Relaxed surfaces of Cu2CdSnTe3S (Cm)

Miller indices refer to the conventional cell with roughly a = 8.7 Å, b = 8.7 Å, c = 7.4 Å, beta = 125.1°. A slab's termination, or an adsorbate's site, needn't be the most stable one. Unless it was free, the lattice is the bulk crystal's, which may come from another functional.

A (31-1) slab (4 Cd, 8 Cu, 4 S, 4 Sn and 12 Te atoms), relaxed in r2SCAN+rVV10 with the first 12 atoms held:
32
Lattice="7.3449 0 0 -0.1907 11.2558 0 0 0 24.7231" pbc="T T F"
Cu 5.999 0.175 10.684
S 3.887 0.955 11.016
Cd 4.983 7.344 11.415
Te 2.259 8.015 11.572
Cu 3.758 3.061 11.868
Te 1.471 4.274 12.25
Sn 2.431 10.63 12.473
Te 7.104 11.235 12.893
Cu 1 6.614 13.325
S 6.233 7.394 13.658
Cd 0.175 2.527 14.057
Te 4.795 3.199 14.214
Te 2.25 9.628 7.309
Sn 4.323 7.835 7.797
S 1.053 5.84 8.223
Cu 3.15 5.695 8.7
Te 7.185 1.619 8.827
Cd 2.343 0.451 9.079
Cu 1.305 7.957 9.107
Te 6.204 9.064 9.562
Sn 0.168 4.193 9.792
Te 4.802 4.754 10.28
Cu 6.271 9.452 14.659
Te 3.715 10.804 14.956
Sn 4.986 5.825 15.059
Cu 2.978 1.929 15.434
Te 2.347 6.443 15.55
Cd 1.675 9.147 15.821
S 1.103 2.516 16.373
Cu 0.817 4.673 16.525
Te 6.642 8.998 17.176
Te 6.37 6.143 17.479

A (22-3) slab (5 Cd, 10 Cu, 5 S, 5 Sn and 15 Te atoms), relaxed in r2SCAN+rVV10 with the first 8 atoms held:
40
Lattice="6.0506 0 0 0.0542 17.0577 0 0 0 23.272" pbc="T T F"
Te 2.938 1.321 11.422
Sn 1.422 16.076 11.523
Cd 1.585 7.728 11.612
S 3.048 9.837 11.554
Cu 1.689 11.66 11.631
Te 3.011 5.312 11.787
Te 3.038 13.841 11.787
Cu 1.347 3.356 11.85
Te 3.281 0.793 7.091
Te 2.897 14.161 7.14
Te 3.274 9.393 7.277
S 3.068 5.437 7.493
Sn 1.877 11.669 7.713
Cd 2.135 3.1 7.902
Cu 2.035 7.329 8.014
Cu 1.749 16.202 8.132
Cu 4.489 0.996 9.333
Te 5.992 7.758 9.317
Sn 4.511 5.404 9.448
Cd 4.598 14.17 9.426
S 6.043 16.291 9.493
Cu 4.291 9.736 9.634
Te 6.001 3.084 9.676
Te 6.026 11.679 9.677
Te 5.951 12.048 13.505
S 6.044 3.376 13.638
Cu 4.674 5.156 13.734
Sn 4.457 9.696 13.656
Cd 4.456 1.321 13.813
Te 5.997 7.372 13.882
Te 6.055 15.992 13.922
Cu 4.341 14.044 14.027
Cu 1.973 7.634 15.285
Cd 2.028 12.245 15.328
Cu 2.124 16.031 15.322
Sn 1.357 3.404 15.746
Te 3.172 5.505 15.82
S 3.232 14.246 15.944
Te 3.085 9.754 16.044
Te 2.965 1.148 16.188

A (22-3) slab (5 Cd, 10 Cu, 5 S, 5 Sn and 15 Te atoms), relaxed in r2SCAN+rVV10 with the first 8 atoms held:
40
Lattice="6.0506 0 0 0.0542 17.0577 0 0 0 23.272" pbc="T T F"
Te 2.938 1.321 11.422
Sn 1.422 16.076 11.523
Cd 1.585 7.728 11.612
S 3.048 9.837 11.554
Cu 1.689 11.66 11.631
Te 3.011 5.312 11.787
Te 3.038 13.841 11.787
Cu 1.347 3.356 11.85
Te 3.282 0.791 7.095
Te 2.906 14.162 7.136
Te 3.279 9.398 7.279
S 3.068 5.438 7.478
Sn 1.874 11.671 7.708
Cd 2.134 3.106 7.897
Cu 2.036 7.33 8.003
Cu 1.749 16.194 8.131
Cu 4.486 0.998 9.336
Te 5.994 7.756 9.312
Sn 4.505 5.405 9.443
Cd 4.6 14.169 9.427
S 6.044 16.29 9.489
Cu 4.291 9.731 9.636
Te 6.002 3.085 9.668
Te 6.028 11.678 9.678
Te 5.947 12.047 13.51
S 6.06 3.36 13.64
Cu 4.671 5.118 13.735
Sn 4.471 9.672 13.653
Cd 4.423 1.386 13.846
Te 6.009 7.345 13.882
Te 6.03 16.018 13.909
Cu 4.34 14.052 14.029
Cu 1.985 7.586 15.298
Cd 2.036 12.212 15.328
Cu 2.086 16.011 15.32
Te 3.148 5.43 15.797
Sn 1.173 3.407 15.911
S 3.214 14.239 15.932
Te 3.087 9.722 16.038
Te 2.919 1.152 16.172

A (130) slab (4 Cd, 8 Cu, 4 S, 4 Sn and 12 Te atoms), relaxed in r2SCAN+rVV10 with the first 13 atoms held:
32
Lattice="7.3003 0 0 0.0878 11.315 0 0 0 24.6332" pbc="T T F"
Cu 2.454 4.123 10.393
Te 4.073 8.767 10.567
Cd 1.413 7.879 10.931
Te 2.38 1.671 11.156
Cu 7.292 0.724 11.303
S 1.458 5.503 11.903
Sn 6.355 4.885 12.156
Te 7.305 9.756 12.477
Cu 4.917 8.977 13.036
Te 6.448 2.306 13.211
Cd 3.788 1.417 13.575
Te 4.842 6.525 13.8
Cu 2.454 5.578 13.947
Te 2.222 0.688 7.235
Te 1.789 3.472 7.758
Te 0.561 8.054 8.251
Cu 0.55 10.566 8.345
Cd 6.65 3.039 8.894
S 6.229 0.589 9.295
Cu 5.764 7.366 9.347
Sn 3.812 0.018 9.496
Te 4.887 4.99 9.761
S 3.82 10.317 14.477
Sn 1.397 9.677 14.88
Te 2.471 3.31 15.243
Cu 0.042 2.369 15.717
Cd 6.608 5.795 15.811
Te 1.742 7.119 15.923
Cu 5.246 11.129 15.914
Te 0.151 0.002 16.78
Sn 4.475 2.211 16.956
S 6.355 3.788 17.211

A (221) slab (5 Cd, 10 Cu, 5 S, 5 Sn and 15 Te atoms), relaxed in r2SCAN+rVV10 with the first 8 atoms held:
40
Lattice="6.0506 0 0 0.1256 16.9292 0 0 0 23.2399" pbc="T T F"
Te 3.029 0.99 11.5
Te 3.092 9.455 11.5
Cu 4.822 15.96 11.454
Sn 4.447 3.369 11.607
Cu 4.444 7.273 11.675
S 3.083 5.452 11.764
Cd 4.7 11.742 11.786
Te 3.063 14.048 11.779
Te 2.702 1.403 7.121
Te 2.87 5.451 7.093
Te 3.073 13.888 7.205
S 2.958 9.916 7.258
Cu 3.984 3.399 7.923
Sn 3.904 7.836 7.975
Cu 4.052 11.68 7.972
Cd 4.298 16.288 8.106
Cu 1.893 9.625 9.23
Cu 1.532 0.925 9.36
Te 6.029 3.047 9.351
Te 0.095 11.564 9.363
Sn 1.493 13.962 9.451
Cd 1.59 5.307 9.643
Te 6.079 7.758 9.665
S 0.215 16.081 9.686
Te 0.126 7.255 13.618
Sn 1.403 9.726 13.741
Te 0.135 15.749 13.657
Cd 1.472 1.266 13.836
Cu 1.986 5.372 13.781
S 0.175 11.889 13.838
Te 6.003 3.589 13.909
Cu 1.656 13.66 13.948
Cu 4.422 11.707 15.087
Cu 3.962 3.035 15.326
Cd 3.951 7.145 15.314
Sn 4.016 15.92 15.315
S 3.014 1.151 15.913
Te 3.047 9.746 15.959
Te 3.024 13.532 16.127
Te 2.649 4.961 16.22

A (010) slab (3 Cd, 6 Cu, 3 S, 3 Sn and 9 Te atoms), relaxed in r2SCAN+rVV10 with the first 8 atoms held:
24
Lattice="7.3003 0 0 -2.3749 6.9816 0 0 0 25.3138" pbc="T T F"
Cu 2.454 3.488 11.475
Te 2.38 0.929 11.697
Te 4.842 4.42 11.697
Cu 4.917 6.978 11.919
Sn 3.893 0.034 13.839
S 6.296 0.702 13.839
Cd -1.049 3.269 13.839
Te 1.61 4.229 13.839
Te 2.487 1.066 7.054
Te 4.909 4.4 7.277
Cu -1.824 6.777 7.933
Cu 2.756 3.325 8.173
Cd 1.204 6.882 9.283
Sn -0.999 3.521 9.482
S 1.381 4.284 9.631
Te 6.306 0.732 9.681
Cu 4.894 6.96 15.778
Te 2.4 0.919 16.026
Cu 2.549 3.498 16.15
Te 4.95 4.396 16.058
Cd 1.877 6.489 17.632
S 1.495 4.089 18.043
Te 6.639 0.759 18.166
Sn -0.946 3.623 18.479

A (132) slab (6 Cd, 12 Cu, 6 S, 6 Sn and 18 Te atoms), relaxed in r2SCAN+rVV10 with the first 19 atoms held:
48
Lattice="11.2188 0 0 -3.1672 10.8529 0 0 0 25.2032" pbc="T T F"
Te -1.018 7.436 10.711
Te 6.51 8.634 10.839
Sn 4.654 10.691 10.777
Cu 4.141 1.048 11.264
S 2.354 10.117 11.555
Te 1.687 0.431 11.735
Cd 0.002 2.679 11.777
Cu 7.2 3.999 11.882
Te 8.607 1.881 12.505
Te 4.917 3.079 12.632
Sn 3.061 5.136 12.571
Cu -0.619 6.347 13.058
S 0.761 4.562 13.349
Te 8.146 5.729 13.529
Cd 6.46 7.977 13.571
Cu 2.44 9.297 13.676
Te 3.847 7.179 14.298
Te 0.157 8.378 14.426
Sn -1.699 10.435 14.364
S -2.532 10.209 7.874
Te 7.95 0.476 8.08
Cu 10.453 0.98 8.345
Sn -0.144 10.195 8.356
Sn 9.32 5.732 8.492
Te 3.767 2.074 8.798
Cd 6.475 2.668 8.88
Te -0.275 3.373 9.043
Cu 2.12 3.907 9.166
S 7.238 4.842 9.776
Te 3.25 6.023 9.827
Cu 5.722 6.399 10.045
Cu -2.38 9.551 10.031
Cd 1.55 8.211 10.084
Cu 8.902 0.924 14.878
S 7.165 9.982 14.998
Cd 4.728 2.354 15.455
Te 3.484 10.773 15.541
Cu 0.769 3.816 15.553
Te 2.109 1.613 16.14
Sn 7.763 4.83 16.167
Te 9.703 2.84 16.4
Cu 4.004 6.214 16.651
Cu 6.71 8.562 16.671
S 5.438 4.412 16.787
Cd -0.247 6.857 16.779
Te 1.786 5.209 17.498
Te 4.351 8.745 17.461
Te 8.365 7.002 17.795

A (15-2) slab (7 Cd, 14 Cu, 7 S, 7 Sn and 21 Te atoms), relaxed in r2SCAN+rVV10 with the first 21 atoms held:
56
Lattice="11.2188 0 0 -4.6545 12.5852 0 0 0 24.9506" pbc="T T F"
Cd 4.97 5.194 10.501
Te 8.044 1.69 10.801
Te 1.124 0.06 10.995
Cu 8.99 4.05 11.167
Sn 1.911 2.723 11.25
Cu 5.591 1.451 11.54
Te 0.16 11.587 11.574
S 4.316 9.961 11.83
Cd 5.075 12.404 12.048
Te -3.069 8.899 12.347
Te 1.23 7.269 12.542
Cu -2.123 11.26 12.714
Sn 2.016 9.932 12.797
Te 4.92 6.212 13.12
Cu 5.696 8.66 13.087
S 9.076 4.585 13.377
Cd -1.383 7.028 13.595
Te 1.691 3.524 13.894
Te 5.99 1.894 14.089
Sn 6.776 4.557 14.344
Cu 2.637 5.884 14.261
S 10.241 0.383 7.334
Te -1.631 12.156 7.275
Te 2.703 10.294 8.041
Sn 7.855 0.457 8.136
Te 6.476 9.51 8.311
Cu -3.903 11.93 8.498
Cd -0.462 2.325 8.587
Cu 3.749 1.297 8.797
S -0.643 8.06 8.831
Te 3.319 6.985 8.913
Cd -0.024 10.531 8.872
Te 7.585 5.312 9.422
Sn -2.91 7.98 9.711
Cu 4.329 9.176 9.701
Te 0.14 4.507 10.001
Cu 1.01 7.06 9.967
S 4.222 2.737 10.327
Te 9.987 0.786 14.713
Cu -0.732 3.36 14.71
S -2.062 11.899 14.888
Cu 7.61 0.226 14.997
Cd 3.415 1.737 15.285
Te 1.767 10.681 15.524
Te 6.207 9.26 15.587
Cu -0.772 10.253 15.573
Cd 3.621 8.685 16.111
Te -1.314 7.901 16.301
S 2.705 6.436 16.426
Cu 7.464 7.264 16.486
Sn -4.088 11.905 16.487
Cu 4.036 4.729 17.004
Te 6.571 5.002 17.064
Te -0.072 3.721 17.218
Te 2.576 2.829 17.783
Sn 0.637 6.448 17.954

A (13-2) slab (5 Cd, 10 Cu, 5 S, 5 Sn and 15 Te atoms), relaxed in r2SCAN+rVV10 with the first 16 atoms held:
40
Lattice="7.3449 0 0 2.3884 13.3008 0 0 0 25.0892" pbc="T T F"
Te 4.801 11.495 10.543
Cu 1.116 0.411 10.61
Te 8.858 9.449 10.825
Sn 7.473 11.841 11.193
Te 4.838 7.372 11.661
S 1.467 5.228 12.031
Cu 3.801 9.685 12.075
Cd 7.563 7.448 12.346
Te 4.875 3.249 12.778
Cu 3.579 5.466 12.845
Te 1.587 1.203 13.06
Sn 7.547 3.594 13.428
Te 7.301 12.426 13.896
Cu 3.875 1.439 14.31
S 3.93 10.282 14.267
Cd 2.68 12.503 14.581
Te 2.109 10.415 6.784
S 6.244 8.337 7.758
Cd 4.479 10.08 8.068
Te 2.308 6.336 8.211
Cu 8.431 8.617 8.374
Cu 9.056 12.172 8.409
Te 6.448 4.32 8.565
Sn 4.976 6.628 8.964
Te 2.196 2.223 9.117
Cu 1.371 4.552 9.836
S 6.3 0.311 9.969
Cd 4.786 2.555 9.967
Te 7.557 8.428 15.024
Cu 6.019 10.57 15.192
Te 3.996 6.47 15.259
Cu 6.463 6.297 15.684
Cd 2.855 4.2 16.134
Te 7.439 4.038 16.25
Sn 2.83 8.991 16.211
S 4.156 2.121 16.527
Cu 6.338 1.79 16.679
Sn 2.613 0.179 16.772
Te 9.37 12.797 17.38
Te 6.752 11.482 17.59
